Relaxed crystal structures

ZrSnSe4 (P2/m), relaxed in HSEsol:
{"group": "P2/m", "cell": {"a": 6.611, "b": 3.76, "c": 6.313, "beta": 87.82}, "sites": [["Zr", "1a", 0, 0, 0], ["Sn", "1e", 0.5, 0.5, 0], ["Se", "2m", 0.3299, 0, 0.2461], ["Se", "2n", 0.8333, 0.5, 0.25]]}

ZrSnSe4 (Imm2), relaxed in HSEsol:
{"group": "Imm2", "cell": {"a": 3.766, "b": 5.548, "c": 15.092}, "sites": [["Zr", "2a", 0, 0, 0], ["Sn", "2a", 0, 0, 0.3189], ["Se", "2b", 0, 0.5, 0.3727], ["Se", "2b", 0, 0.5, 0.9459], ["Se", "4d", 0, 0.2897, 0.6076]]}

HgSnSe (C2/m), relaxed in r2SCAN:
{"group": "C2/m", "cell": {"a": 5.985, "b": 6.06, "c": 9.175, "beta": 90.67}, "sites": [["Hg", "4e", 0.25, 0.25, 0], ["Sn", "4i", 0.2479, 0, 0.3411], ["Se", "4i", 0.2526, 0, 0.641]]}
